Relaxed structures from a DFT study of these cases:
- butanethiol adsorbed on amorphous SiO2 with 4.1 F per nm²
- the reaction BuSH → SBu* + H* (by S-H scission, opening one of the surface's Si-O bonds; BuSH = butanethiol) on amorphous SiO2 with 4.1 F per nm²
- the reaction F* + BuSH → SBu* + HF (BuSH = butanethiol) on amorphous SiO2 with 4.1 F per nm²

They can include metastable forms and reference structures, such as a clean host or a free molecule. Learned potentials proposed many of the starting structures, and made any amorphous part.

A slab (C4F6H16O54SSi29), relaxed in r2SCAN+rVV10 with the first 34 atoms held:
110
Lattice="12.0481 0 0 -0.1842 12.0409 0 0 0 30" pbc="T T F"
H 6.495 8.504 6
H 1.397 2.37 6.221
H 5.891 4.253 6.189
H 11.44 11.547 6.235
O 0.269 11.591 6.618
O 0.771 2.226 6.933
O 8.161 3.645 7.092
H 10.633 4.226 7.212
Si 6.606 3.958 7.436
Si 6.571 8.685 7.449
Si 0.771 0.764 7.654
O 7.192 10.182 7.744
H 2.94 4.14 7.884
Si 9.444 3.98 8.027
O 5.941 2.668 8.148
O 7.549 7.546 8.092
O 5.076 8.57 8.086
O 2.237 0.405 8.21
O 6.488 5.182 8.481
O 9.145 0.083 8.704
O 11.695 0.874 8.784
O 9.067 5.368 8.81
O 3.884 10.753 8.875
O 9.703 2.679 8.951
Si 7.654 6.183 8.968
Si 7.948 10.878 9.001
Si 3.326 0.06 9.346
Si 10.2 1.178 9.301
Si 4.285 9.267 9.312
O 8.806 9.659 9.647
O 2.968 8.441 9.835
O 6.863 11.426 10.101
O 5.329 9.28 10.562
O 2.308 11.819 10.685
Si 3.015 4.301 9.327
O 3.034 5.895 9.463
O 4.472 1.161 9.659
Si 5.358 2.513 9.66
O 4.377 3.741 9.992
O 1.793 3.605 10.133
O 7.317 6.45 10.525
Si 2.851 7.024 10.573
O 6.537 2.623 10.78
O 10.35 1.105 10.903
Si 9.184 9.48 11.222
O 1.396 6.783 11.256
O 11.731 3.298 11.55
O 10.661 10.032 11.494
O 4.119 7.041 11.598
Si 1.301 3.323 11.653
O 9.01 7.964 11.74
Si 7.103 11.495 11.709
O 9.044 3.187 11.757
Si 10.459 2.377 11.911
Si 4.966 8.405 11.928
Si 7.611 2.446 11.975
Si 7.662 7.088 11.962
Si 2.003 0.293 12.133
O 7.957 0.872 12.055
O 8.15 10.352 12.099
O 1.951 1.927 12.187
O 0.325 11.806 12.364
O 6.408 7.966 12.51
O 1.725 4.583 12.617
Si 1.181 6.121 12.726
O 5.854 11.358 12.734
Si 11.404 10.609 12.807
O 3.982 9.29 12.85
O 7.971 5.942 13.055
O 2.762 11.643 13.255
O 10.73 1.841 13.4
O 11.724 6.086 13.351
O 0.193 9.34 13.351
O 7.089 2.817 13.469
O 1.926 7.209 13.687
H 4.183 5.324 13.898
O 10.354 11.267 13.871
Si 3.355 10.295 13.953
H 3.428 2.953 14.131
Si 1.137 8.484 14.356
Si 5.899 11.377 14.377
Si 10.267 0.721 14.457
F 9.236 4.229 14.521
Si 8.578 5.664 14.508
O 8.743 1.074 14.845
Si 7.371 1.925 14.808
O 6.194 0.835 14.936
Si 11.326 6.477 14.893
O 9.731 6.709 14.926
O 2.246 9.535 14.86
F 7.122 10.518 14.862
O 4.54 10.751 14.941
C 4.35 5.278 14.978
H 1.131 2.718 15.083
H 5.328 4.823 15.131
C 3.276 3.006 15.215
H 2.038 1.217 15.317
H 2.281 4.912 15.419
O 0.095 7.786 15.396
S 4.444 7.014 15.531
C 1.994 2.274 15.588
F 7.461 5.697 15.6
H 4.138 2.507 15.668
C 3.255 4.469 15.652
F 11.134 0.863 15.758
F 11.696 5.272 15.832
F 7.282 2.887 16.04
H 5.266 6.809 16.571
H 1.801 2.331 16.661
H 3.363 4.536 16.738

A slab (F6H6O54Si29), relaxed in r2SCAN+rVV10 with the first 34 atoms held:
95
Lattice="12.0481 0 0 -0.1842 12.0409 0 0 0 30" pbc="T T F"
H 6.495 8.504 6
H 1.397 2.37 6.221
H 5.891 4.253 6.189
H 11.44 11.547 6.235
O 0.269 11.591 6.618
O 0.771 2.226 6.933
O 8.161 3.645 7.092
H 10.633 4.226 7.212
Si 6.606 3.958 7.436
Si 6.571 8.685 7.449
Si 0.771 0.764 7.654
O 7.192 10.182 7.744
H 2.94 4.14 7.884
Si 9.444 3.98 8.027
O 5.941 2.668 8.148
O 7.549 7.546 8.092
O 5.076 8.57 8.086
O 2.237 0.405 8.21
O 6.488 5.182 8.481
O 9.145 0.083 8.704
O 11.695 0.874 8.784
O 9.067 5.368 8.81
O 3.884 10.753 8.875
O 9.703 2.679 8.951
Si 7.654 6.183 8.968
Si 7.948 10.878 9.001
Si 3.326 0.06 9.346
Si 10.2 1.178 9.301
Si 4.285 9.267 9.312
O 8.806 9.659 9.647
O 2.968 8.441 9.835
O 6.863 11.426 10.101
O 5.329 9.28 10.562
O 2.308 11.819 10.685
Si 3.013 4.297 9.33
O 3.012 5.893 9.467
O 4.471 1.164 9.659
Si 5.36 2.515 9.661
O 4.382 3.747 9.988
O 1.804 3.592 10.148
O 7.308 6.457 10.519
Si 2.849 7.023 10.577
O 6.538 2.622 10.782
O 10.348 1.1 10.902
Si 9.183 9.48 11.222
O 1.405 6.792 11.284
O 10.662 10.021 11.498
O 11.737 3.283 11.552
O 4.129 7.036 11.586
Si 1.307 3.314 11.668
O 9.007 7.964 11.737
Si 7.102 11.496 11.709
O 9.047 3.185 11.756
Si 10.459 2.37 11.912
Si 4.972 8.398 11.921
Si 7.613 2.445 11.977
Si 7.664 7.082 11.957
Si 2 0.288 12.134
O 7.958 0.871 12.055
O 8.146 10.349 12.099
O 1.961 1.921 12.212
O 0.315 11.815 12.347
O 6.407 7.952 12.521
O 1.716 4.576 12.634
Si 1.181 6.115 12.747
O 5.849 11.359 12.731
Si 11.409 10.61 12.803
O 3.999 9.261 12.876
O 7.987 5.925 13.029
O 11.712 6.099 13.348
O 0.229 9.357 13.341
O 2.74 11.611 13.257
O 10.723 1.835 13.402
O 7.096 2.813 13.472
O 1.925 7.185 13.73
O 10.36 11.259 13.873
Si 3.354 10.28 13.961
Si 1.132 8.478 14.361
Si 5.896 11.384 14.374
Si 10.265 0.713 14.459
Si 8.539 5.67 14.51
F 9.188 4.233 14.57
O 8.74 1.058 14.846
Si 7.374 1.923 14.815
O 6.187 0.84 14.933
Si 11.299 6.487 14.888
O 9.702 6.708 14.929
O 2.269 9.495 14.882
F 7.117 10.519 14.855
O 4.54 10.748 14.94
O 0.06 7.807 15.386
F 7.369 5.756 15.538
F 11.142 0.859 15.752
F 11.686 5.291 15.83
F 7.298 2.876 16.051
